Relaxed point defects in Ge4SeS3 (P-1)

Each is one defect in a periodic cell, named by the atoms that it adds and removes. Nearby atoms may have rearranged, and its site needn't be the most stable one. Unless it was free, the lattice is the bulk crystal's, which may come from another functional.

P in place of one S atom (Ge32PS23Se8, charge -1), relaxed in r2SCAN+rVV10:
64
Lattice="-11.5448 -0.063 -0.0002 -3.5137 2.8246 -10.6598 -3.4232 -11.3331 -0.0014" pbc="T T T"
Ge -6.848 -7.392 -9.499
Ge -13.795 -1.766 -9.457
Ge -12.624 -7.457 -9.433
Ge -16.066 -4.622 -9.437
Ge -7.99 -1.786 -9.373
Ge -11.464 1.07 -9.385
Ge -5.678 1.076 -9.384
Ge -10.248 -4.655 -9.306
P -6.901 -4.991 -9.201
S -9.237 -7.86 -9.092
S -12.627 -5.052 -9.072
S -4.613 -2.125 -9.093
S -13.84 0.626 -9.062
S -8.059 0.628 -9.087
S -14.989 -7.869 -9.044
S -10.351 -2.244 -9.046
Se -6.383 -7.803 -6.982
S -9.756 -5.071 -6.981
S -15.539 -5.044 -7.049
Se -13.296 -2.215 -6.959
S -10.935 0.594 -7.022
S -5.171 0.647 -7.013
Se -12.129 -7.876 -6.948
Se -7.525 -2.168 -6.912
Ge -7.369 -4.706 -6.826
Ge -9.623 -7.481 -6.701
Ge -13.173 -4.732 -6.709
Ge -10.815 -1.791 -6.679
Ge -5.019 -1.756 -6.712
Ge -8.573 0.945 -6.716
Ge -2.806 1.021 -6.697
Ge -15.466 -7.41 -6.624
Ge -9.898 -9.505 -3.977
Ge -7.596 -6.768 -4.026
Ge -5.287 -3.942 -4.039
Ge -11.115 -3.842 -3.974
Ge -8.88 -1.085 -3.956
Ge -3.074 -1.139 -3.988
Ge -15.728 -9.513 -3.926
Ge -13.511 -6.762 -3.924
Se -10.986 -6.361 -3.769
Se -12.137 -0.73 -3.756
S -13.356 -9.17 -3.659
S -7.531 -9.179 -3.665
Se -5.154 -6.399 -3.68
S -8.746 -3.478 -3.674
S -2.92 -3.531 -3.666
Se -6.378 -0.692 -3.742
S -5.831 -3.547 -1.656
S -10.438 -9.179 -1.618
S -8.096 -6.342 -1.65
S -11.588 -3.553 -1.598
S -9.298 -0.675 -1.587
S -3.522 -0.72 -1.615
S -4.64 -9.284 -1.544
S -13.773 -6.401 -1.536
Ge -12.814 -9.594 -1.301
Ge -7.029 -9.639 -1.297
Ge -10.472 -6.762 -1.275
Ge -8.197 -3.957 -1.332
Ge -2.418 -3.934 -1.284
Ge -5.893 -1.169 -1.264
Ge -11.674 -1.128 -1.24
Ge -4.484 -6.95 -0.689

P in place of one S atom (Ge32PS23Se8, charge +1), loosely relaxed in r2SCAN+rVV10:
64
Lattice="-11.5448 -0.063 -0.0002 -3.5137 2.8246 -10.6598 -3.4232 -11.3331 -0.0014" pbc="T T T"
Ge -6.861 -7.374 -9.494
Ge -13.84 -1.752 -9.456
Ge -12.541 -7.569 -9.386
Ge -16.112 -4.611 -9.362
Ge -8.026 -1.763 -9.433
Ge -11.449 1.003 -9.389
Ge -5.689 1.058 -9.384
Ge -10.169 -4.667 -9.328
S -14.922 -7.914 -9.059
S -9.21 -7.84 -9.103
S -12.6 -5.11 -9.117
S -6.965 -4.975 -9.078
S -10.394 -2.264 -9.105
S -4.655 -2.141 -9.063
S -13.848 0.637 -9.076
S -8.075 0.644 -9.076
Se -6.316 -7.812 -6.978
S -15.539 -5.072 -7.014
S -9.776 -5.074 -6.973
Se -13.327 -2.21 -6.985
S -10.926 0.566 -7.029
S -5.18 0.66 -7.01
Se -12.087 -7.86 -6.877
Se -7.564 -2.157 -6.937
Ge -15.37 -7.473 -6.716
Ge -9.58 -7.493 -6.721
Ge -13.197 -4.7 -6.709
Ge -7.415 -4.678 -6.673
Ge -10.822 -1.823 -6.739
Ge -5.068 -1.735 -6.675
Ge -8.56 0.929 -6.698
Ge -2.801 0.996 -6.706
Ge -7.439 -6.919 -4.23
Ge -15.701 -9.543 -3.968
Ge -11.105 -3.864 -3.981
Ge -5.313 -3.883 -3.964
Ge -3.115 -1.097 -3.96
Ge -8.914 -0.958 -3.988
Ge -9.892 -9.505 -3.942
Ge -13.436 -6.756 -3.755
Se -12.153 -0.743 -3.757
S -7.483 -9.251 -3.71
Se -4.962 -6.405 -3.699
S -8.809 -3.33 -3.743
Se -6.391 -0.699 -3.742
S -13.333 -9.112 -3.634
S -2.973 -3.487 -3.617
Se -10.512 -6.289 -3.486
P -8.613 -6.266 -2.09
S -4.62 -9.229 -1.58
S -5.937 -3.6 -1.637
S -11.613 -3.528 -1.606
S -9.324 -0.659 -1.604
S -3.531 -0.689 -1.586
S -10.419 -9.328 -1.533
S -13.82 -6.394 -1.437
Ge -8.382 -3.882 -1.418
Ge -12.807 -9.62 -1.259
Ge -7.027 -9.609 -1.322
Ge -5.924 -1.178 -1.253
Ge -11.693 -1.119 -1.262
Ge -4.66 -6.824 -1.156
Ge -2.438 -3.872 -1.24
Ge -10.309 -7.107 -0.572

P in place of one S atom (Ge32PS23Se8, charge +3), loosely relaxed in r2SCAN+rVV10:
64
Lattice="-11.5448 -0.063 -0.0002 -3.5137 2.8246 -10.6598 -3.4232 -11.3331 -0.0014" pbc="T T T"
Ge -6.884 -7.431 -9.451
Ge -10.389 -4.593 -9.453
Ge -12.626 -7.417 -9.433
Ge -13.785 -1.863 -9.44
Ge -8.016 -1.814 -9.43
Ge -11.414 0.99 -9.391
Ge -16.077 -4.713 -9.346
Ge -5.624 0.961 -9.334
S -14.975 -7.926 -9.073
S -10.408 -2.209 -9.115
S -4.629 -2.243 -9.069
S -13.808 0.571 -9.09
S -8.011 0.586 -9.057
S -9.199 -7.934 -9.016
S -6.947 -5.064 -8.967
S -12.729 -5.02 -9.042
S -9.85 -5.069 -7.056
S -15.553 -5.134 -6.997
S -5.105 0.542 -6.971
S -10.904 0.576 -7.027
Se -6.24 -7.977 -6.916
Se -12.117 -7.901 -6.925
Se -13.322 -2.199 -6.918
Se -7.538 -2.219 -6.88
Ge -15.275 -7.516 -6.691
Ge -9.683 -7.427 -6.681
Ge -13.199 -4.724 -6.654
Ge -7.563 -4.69 -6.712
Ge -5.003 -1.856 -6.706
Ge -10.811 -1.82 -6.719
Ge -2.723 0.771 -6.725
Ge -8.538 0.898 -6.7
Ge -7.205 -6.866 -4.904
Ge -15.685 -9.612 -3.969
Ge -13.437 -6.837 -4.019
Ge -11.084 -3.861 -3.974
Ge -5.29 -3.694 -4.029
Ge -8.769 -1.068 -4.002
Ge -3.003 -1.017 -3.995
Ge -10.009 -9.238 -3.788
Se -5.11 -6.202 -3.821
S -13.337 -9.256 -3.659
Se -10.951 -6.404 -3.698
S -8.68 -3.53 -3.723
S -2.945 -3.388 -3.662
Se -12.067 -0.765 -3.71
Se -6.288 -0.496 -3.677
P -7.834 -8.313 -2.994
S -8.214 -6.697 -1.654
S -5.83 -3.427 -1.666
S -13.942 -6.385 -1.632
S -11.578 -3.603 -1.599
S -9.234 -0.795 -1.602
S -3.472 -0.585 -1.61
S -10.618 -9.18 -1.498
S -4.613 -9.149 -1.547
Ge -8.157 -3.907 -1.443
Ge -12.94 -9.713 -1.288
Ge -4.757 -6.732 -1.27
Ge -2.43 -3.916 -1.292
Ge -10.633 -6.791 -1.175
Ge -11.593 -1.225 -1.21
Ge -5.857 -1.008 -1.223
Ge -6.859 -9.643 -1.05

P in place of one S atom (Ge32PS23Se8, atomic moments summing to 0.7 μB), loosely relaxed in r2SCAN+rVV10:
64
Lattice="-11.5448 -0.063 -0.0002 -3.5137 2.8246 -10.6598 -3.4232 -11.3331 -0.0014" pbc="T T T"
Ge -12.606 -7.445 -9.461
Ge -6.835 -7.418 -9.434
Ge -16.043 -4.637 -9.36
Ge -10.265 -4.643 -9.39
Ge -8.014 -1.764 -9.443
Ge -13.792 -1.74 -9.405
Ge -11.512 1.022 -9.356
Ge -5.667 1.063 -9.361
S -14.988 -7.884 -9.08
S -9.202 -7.862 -9.052
S -12.647 -5.04 -9.079
S -6.881 -5.001 -9.057
S -10.385 -2.219 -9.09
S -4.62 -2.159 -9.063
S -8.066 0.641 -9.073
S -13.853 0.624 -8.983
S -15.515 -5.079 -6.998
S -9.757 -5.067 -7.003
S -10.937 0.591 -6.997
S -5.229 0.633 -6.982
Se -12.124 -7.866 -6.949
Se -6.356 -7.777 -6.938
Se -13.295 -2.206 -6.923
Se -7.55 -2.176 -6.945
Ge -15.39 -7.48 -6.714
Ge -9.632 -7.464 -6.688
Ge -13.147 -4.719 -6.698
Ge -7.4 -4.698 -6.674
Ge -10.803 -1.798 -6.721
Ge -5.054 -1.765 -6.695
Ge -8.571 0.953 -6.696
Ge -2.915 1.077 -6.443
Ge -9.817 -9.601 -4.018
Ge -7.606 -6.88 -4.011
Ge -13.432 -6.796 -3.958
Ge -11.086 -3.899 -3.979
Ge -5.314 -3.856 -3.983
Ge -8.862 -1.145 -3.963
Ge -15.725 -9.522 -3.915
P -7.442 -9.272 -3.853
Ge -3.115 -1.057 -3.913
Se -5.147 -6.373 -3.765
S -13.327 -9.184 -3.67
Se -10.931 -6.413 -3.706
S -8.729 -3.53 -3.657
S -2.959 -3.482 -3.684
Se -6.364 -0.765 -3.741
Se -12.162 -0.71 -3.726
S -10.408 -9.251 -1.639
S -4.659 -9.177 -1.563
S -13.87 -6.381 -1.587
S -8.065 -6.408 -1.633
S -11.609 -3.56 -1.612
S -5.815 -3.563 -1.605
S -9.289 -0.713 -1.601
S -3.512 -0.691 -1.558
Ge -7.089 -9.569 -1.447
Ge -12.797 -9.625 -1.323
Ge -8.195 -4 -1.288
Ge -2.449 -3.899 -1.324
Ge -10.422 -6.86 -1.217
Ge -4.697 -6.77 -1.241
Ge -11.656 -1.156 -1.24
Ge -5.878 -1.155 -1.21

P in place of one S atom (Ge32PS23Se8, charge +2, atomic moments summing to 0.7 μB), loosely relaxed in r2SCAN+rVV10:
64
Lattice="-11.5448 -0.063 -0.0002 -3.5137 2.8246 -10.6598 -3.4232 -11.3331 -0.0014" pbc="T T T"
Ge -6.901 -7.371 -9.506
Ge -8.055 -1.756 -9.452
Ge -12.593 -7.435 -9.385
Ge -16.083 -4.667 -9.379
Ge -10.323 -4.613 -9.377
Ge -13.773 -1.832 -9.434
Ge -5.653 1.02 -9.357
Ge -11.405 1.016 -9.342
S -14.959 -7.912 -9.066
S -10.426 -2.203 -9.106
S -4.62 -2.199 -9.085
S -13.797 0.604 -9.08
S -8.043 0.648 -9.06
S -9.218 -7.876 -9.045
S -12.685 -5.032 -9.033
S -6.953 -4.995 -9.048
S -15.564 -5.1 -7.016
S -9.803 -5.046 -7.002
S -10.909 0.592 -6.998
S -5.123 0.599 -6.999
Se -12.126 -7.862 -6.886
Se -6.287 -7.9 -6.941
Se -13.319 -2.195 -6.916
Se -7.535 -2.161 -6.94
Ge -15.331 -7.48 -6.688
Ge -9.669 -7.414 -6.664
Ge -13.208 -4.715 -6.663
Ge -7.458 -4.66 -6.719
Ge -10.81 -1.814 -6.721
Ge -5.017 -1.798 -6.718
Ge -8.536 0.939 -6.689
Ge -2.746 0.877 -6.729
Ge -7.299 -6.904 -4.756
Ge -8.775 -1.101 -4.083
Ge -13.44 -6.84 -3.969
Ge -11.123 -3.897 -3.994
Ge -5.337 -3.752 -4.014
Ge -3.025 -1.054 -3.968
Ge -15.705 -9.607 -3.918
Ge -9.983 -9.343 -3.818
Se -5.106 -6.251 -3.786
S -8.715 -3.531 -3.767
Se -10.949 -6.422 -3.686
S -2.979 -3.434 -3.657
Se -12.072 -0.776 -3.707
Se -6.283 -0.556 -3.741
S -13.339 -9.275 -3.645
P -7.781 -8.568 -3.04
S -8.134 -6.866 -1.8
S -13.916 -6.41 -1.593
S -11.609 -3.617 -1.607
S -5.92 -3.392 -1.644
S -9.194 -0.893 -1.629
S -3.441 -0.697 -1.577
S -10.589 -9.242 -1.514
S -4.585 -9.178 -1.51
Ge -8.288 -3.545 -1.427
Ge -12.894 -9.738 -1.294
Ge -2.451 -3.94 -1.29
Ge -10.474 -6.86 -1.185
Ge -4.751 -6.755 -1.237
Ge -11.591 -1.252 -1.226
Ge -5.837 -0.998 -1.249
Ge -6.857 -9.729 -0.993
